Relaxed structures: P6/mmm YGa2(11-20) on Immm Na2PtO2(001)

4 cells of YGa2(11-20) on 8 of Na2PtO2(001), with [1-10-2] along [310]; the film is strained by +1.0% and −4.9% in the plane and +1.4% along its normal. The learned potential PET-MAD placed the film on the substrate, for up to three pairs of terminations. DFT then relaxed up to 6 Å on each side of the interface, with the rest of the substrate held and the rest of the film rigid, and the same atoms of each slab alone.

The interface (48 Ga, 64 Na, 64 O, 32 Pt and 24 Y atoms), relaxed in r2SCAN+rVV10:
232
Lattice="-9.4078 -4.5388 0 6.2719 -9.0776 0 0 0 44.8" pbc="T T F"
Na -3.137 -13.607 7.14
Na -6.273 -9.068 7.14
Na -3.137 -9.068 7.14
Na -0.001 -9.068 7.14
Na 3.135 -9.068 7.14
Na -6.273 -4.529 7.14
Na -3.137 -4.529 7.14
Na -0.001 -4.529 7.14
O -3.131 -11.338 7.31
O 0.005 -11.338 7.31
O -6.267 -6.799 7.31
O -3.131 -6.799 7.31
O 0.005 -6.799 7.31
O 3.141 -6.799 7.31
O -3.131 -2.26 7.31
O 0.005 -2.26 7.31
Pt -4.7 -11.348 8.61
Pt -1.564 -11.348 8.61
Pt -7.836 -6.809 8.61
Pt -4.7 -6.809 8.61
Pt -1.564 -6.809 8.61
Pt 1.572 -6.809 8.61
Pt -4.7 -2.27 8.61
Pt -1.564 -2.27 8.61
O -3.131 -11.345 9.943
O 0.005 -11.345 9.943
O -6.267 -6.806 9.943
O -3.131 -6.806 9.943
O 0.005 -6.806 9.943
O 3.141 -6.806 9.943
O -3.131 -2.268 9.943
O 0.005 -2.268 9.943
Na -3.139 -9.077 10.328
Na -0.003 -9.077 10.328
Na 3.133 -9.077 10.328
Na 6.269 -9.077 10.328
Na -6.275 -4.538 10.328
Na -3.139 -4.538 10.328
Na -0.003 -4.538 10.328
Na 3.133 -4.538 10.328
Na -4.698 -11.348 11.676
Na -1.562 -11.348 11.676
Na -7.834 -6.809 11.676
Na -4.698 -6.809 11.676
Na -1.562 -6.809 11.676
Na 1.574 -6.809 11.676
Na -4.698 -2.27 11.676
Na -1.562 -2.27 11.676
O -4.704 -9.078 12.03
O -1.568 -9.078 12.03
O 1.568 -9.078 12.03
O 4.704 -9.078 12.03
O -7.84 -4.539 12.03
O -4.704 -4.539 12.03
O -1.568 -4.539 12.03
O 1.568 -4.539 12.03
Pt -3.136 -9.078 13.355
Pt 0 -9.078 13.355
Pt 3.136 -9.078 13.355
Pt -6.272 -4.539 13.355
Pt -3.136 -4.539 13.355
Pt 0 -4.539 13.355
Pt 3.136 -4.539 13.355
Pt 0 0 13.355
O -4.704 -9.078 14.68
O -1.568 -9.078 14.68
O 1.568 -9.078 14.68
O 4.704 -9.078 14.68
O -7.84 -4.539 14.68
O -4.704 -4.539 14.68
O -1.568 -4.539 14.68
O 1.568 -4.539 14.68
Na -1.568 -11.347 15.001
Na -4.704 -6.808 15.001
Na -1.568 -6.808 15.001
Na 1.568 -6.808 15.001
Na 4.704 -6.808 15.001
Na -4.704 -2.269 15.001
Na -1.568 -2.269 15.001
Na 1.568 -2.269 15.001
Na -3.136 -9.078 16.385
Na 0 -9.078 16.385
Na 3.136 -9.078 16.385
Na -6.272 -4.539 16.385
Na -3.136 -4.539 16.385
Na 0 -4.539 16.385
Na 3.136 -4.539 16.385
Na 0 0 16.385
O -3.136 -11.347 16.706
O 0 -11.347 16.706
O -6.272 -6.808 16.706
O -3.136 -6.808 16.706
O 0 -6.808 16.706
O 3.136 -6.808 16.706
O -3.136 -2.269 16.706
O 0 -2.269 16.706
Pt -1.568 -11.347 18.031
Pt -4.704 -6.808 18.031
Pt -1.568 -6.808 18.031
Pt 1.568 -6.808 18.031
Pt 4.704 -6.808 18.031
Pt -4.704 -2.269 18.031
Pt -1.568 -2.269 18.031
Pt 1.568 -2.269 18.031
O -3.136 -6.77 19.335
O 0.002 -6.804 19.33
O 3.141 -6.837 19.337
O -3.125 -11.378 19.351
O 0.001 -11.383 19.36
O -6.282 -6.757 19.354
O -3.137 -2.265 19.354
O 0.004 -2.214 19.361
Na -3.072 -9.069 19.549
Na 3.12 -4.53 19.542
Na 0.097 -9.09 19.613
Na -0.058 -4.511 19.598
Na 3.231 -9.085 19.686
Na -3.207 -4.522 19.682
Na -9.34 -4.517 19.827
Na -6.311 -4.534 19.829
Na -4.705 -11.313 21.026
Na -4.671 -6.828 21.025
Na -1.543 -6.75 21.029
Na 1.567 -6.849 21.024
O -4.667 -9.066 21.143
Na -4.705 -2.313 21.093
Na -1.57 -2.218 21.07
Na -1.567 -11.255 21.158
O -1.473 -8.998 21.202
O 1.53 -4.606 21.173
Na 1.578 -2.297 21.192
O 1.747 -9.162 21.379
O -1.707 -4.451 21.358
O 4.88 -9.025 21.64
O -4.837 -4.61 21.645
O -7.816 -4.437 21.803
Pt 3.156 -4.576 22.439
Pt -3.095 -8.954 22.465
Pt 0.001 -4.537 22.542
Pt 0.05 -9.022 22.578
Pt 3.172 -9.03 22.816
Pt -3.123 -4.506 22.809
Pt -3.105 -13.415 23.083
Pt -6.254 -4.449 23.087
O -4.684 -8.941 23.698
O 1.612 -4.687 23.711
O -1.552 -8.811 23.755
O -1.465 -4.407 23.943
O 1.531 -9.078 23.969
Na -4.392 -11.019 24.124
Na -5.276 -6.921 24.123
Na 1.688 -6.839 24.244
Na -1.419 -2.135 24.23
O 4.59 -8.779 24.346
Na -1.741 -6.673 24.252
O -4.545 -4.646 24.349
Na -4.571 -2.24 24.306
O -7.812 -4.181 24.463
Na -1.268 -10.622 24.906
Na 1.129 -3.523 25.396
Y 4.048 -8.424 26.472
Y -4.026 -5.074 26.471
Y -7.803 -4.504 26.57
Ga 1.189 -9.332 26.87
Ga -3.071 -8.044 26.865
Ga 3.118 -5.458 26.9
Ga -3.553 -10.566 26.954
Ga -5.828 -7.448 26.97
Ga -1.263 -4.122 26.979
Ga 0.728 -11.676 27.086
Ga -0.687 -1.799 27.082
Y -0.009 -6.733 27.405
Ga -3.287 -11.81 29.076
Ga 1.859 -8.529 29.144
Ga -6.079 -6.207 29.09
Ga -5.691 -3.831 29.136
Ga -0.549 -0.564 29.136
Y -0.855 -10.058 29.185
Ga -2.197 -7.36 29.198
Ga 2.212 -6.129 29.193
Ga -1.839 -4.97 29.207
Y 0.868 -3.418 29.218
Y -3.119 -2.203 29.162
Y -4.69 -9 29.412
Ga -2.957 -10.78 31.29
Ga 1.378 -9.537 31.307
Ga -2.505 -8.419 31.349
Y 3.936 -7.89 31.341
Ga -6.425 -7.242 31.295
Y 0.016 -6.741 31.264
Ga 2.543 -5.07 31.345
Y -7.823 -4.469 31.317
Ga -1.339 -3.934 31.328
Ga -5.28 -2.8 31.315
Ga -0.963 -1.592 31.311
Y -3.907 -5.594 31.357
Ga -3.376 -11.788 33.441
Ga 1.839 -8.499 33.441
Ga -2.081 -7.364 33.441
Ga -6 -6.229 33.441
Ga 2.112 -6.115 33.441
Ga -1.808 -4.98 33.441
Ga -5.728 -3.845 33.441
Ga -0.513 -0.556 33.441
Y -0.768 -10.146 33.465
Y -4.688 -9.011 33.465
Y 0.8 -3.338 33.465
Y -3.12 -2.203 33.465
Ga -2.932 -10.782 35.608
Ga 1.389 -9.504 35.605
Ga -2.531 -8.369 35.605
Y 3.938 -7.876 35.566
Ga -6.451 -7.234 35.605
Y 0.018 -6.741 35.566
Y -3.902 -5.606 35.566
Ga 2.555 -5.109 35.608
Y -7.821 -4.472 35.566
Ga -1.365 -3.974 35.608
Ga -5.284 -2.839 35.608
Ga -0.963 -1.561 35.605
Y -0.767 -10.145 37.6
Y -4.687 -9.011 37.6
Y 0.801 -3.337 37.6
Y -3.119 -2.202 37.6
Ga -3.337 -11.754 37.905
Ga 1.8 -8.537 37.9
Ga -2.12 -7.402 37.9
Ga -6.04 -6.267 37.9
Ga 2.151 -6.08 37.905
Ga -1.769 -4.945 37.905
Ga -5.689 -3.811 37.905
Ga -0.552 -0.594 37.9

The strained slab of P6/mmm YGa2(11-20) alone (48 Ga and 24 Y atoms), relaxed in r2SCAN+rVV10:
72
Lattice="-9.4078 -4.5388 0 6.2719 -9.0776 0 0 0 25.6" pbc="T T F"
Ga -3.332 -10.456 7.286
Ga 1.088 -9.315 7.268
Ga -1.857 -8.449 7.281
Ga -6.749 -7.048 7.268
Ga 3.136 -5.055 7.269
Ga -1.769 -3.646 7.286
Ga -4.704 -2.784 7.269
Ga -0.294 -1.639 7.283
Y 3.999 -7.954 7.601
Y 0.222 -6.417 7.602
Y -3.841 -5.684 7.601
Y -7.619 -4.152 7.601
Ga -3.119 -11.663 9.547
Ga -2.066 -7.246 9.547
Ga -1.551 -4.855 9.547
Ga -0.499 -0.437 9.549
Ga 1.852 -8.382 9.572
Ga -5.989 -6.113 9.573
Ga 2.369 -5.985 9.572
Ga -5.471 -3.716 9.572
Y -0.647 -10.051 9.766
Y -4.539 -8.854 9.768
Y 0.921 -3.242 9.765
Y -2.973 -2.046 9.769
Y 4.069 -7.766 11.715
Y 0.153 -6.603 11.714
Y -3.771 -5.496 11.715
Y -7.687 -4.333 11.714
Ga -2.868 -10.619 11.755
Ga 1.531 -9.408 11.767
Ga -2.316 -8.289 11.756
Ga -6.307 -7.139 11.767
Ga 2.69 -4.96 11.767
Ga -1.301 -3.811 11.755
Ga -5.151 -2.69 11.766
Ga -0.748 -1.481 11.756
Ga -3.241 -11.665 13.883
Y -0.633 -10.023 13.907
Y -4.553 -8.888 13.907
Ga 1.975 -8.376 13.883
Ga -1.945 -7.241 13.883
Ga -5.865 -6.106 13.883
Ga 2.247 -5.992 13.883
Ga -1.673 -4.857 13.883
Ga -5.593 -3.722 13.883
Y 0.935 -3.215 13.907
Y -2.985 -2.08 13.907
Ga -0.377 -0.433 13.883
Ga -2.797 -10.659 16.049
Ga 1.524 -9.38 16.047
Ga -2.396 -8.246 16.047
Y 4.074 -7.753 16.008
Ga -6.316 -7.111 16.047
Y 0.154 -6.618 16.008
Y -3.766 -5.483 16.008
Ga 2.691 -4.986 16.049
Y -7.686 -4.349 16.008
Ga -1.229 -3.851 16.049
Ga -5.149 -2.716 16.049
Ga -0.828 -1.438 16.047
Y -0.632 -10.022 18.042
Y -4.552 -8.888 18.042
Y 0.936 -3.214 18.042
Y -2.984 -2.079 18.042
Ga -3.201 -11.63 18.346
Ga 1.935 -8.414 18.342
Ga -1.985 -7.279 18.342
Ga -5.905 -6.144 18.342
Ga 2.286 -5.957 18.346
Ga -1.634 -4.822 18.346
Ga -5.553 -3.688 18.346
Ga -0.417 -0.471 18.342
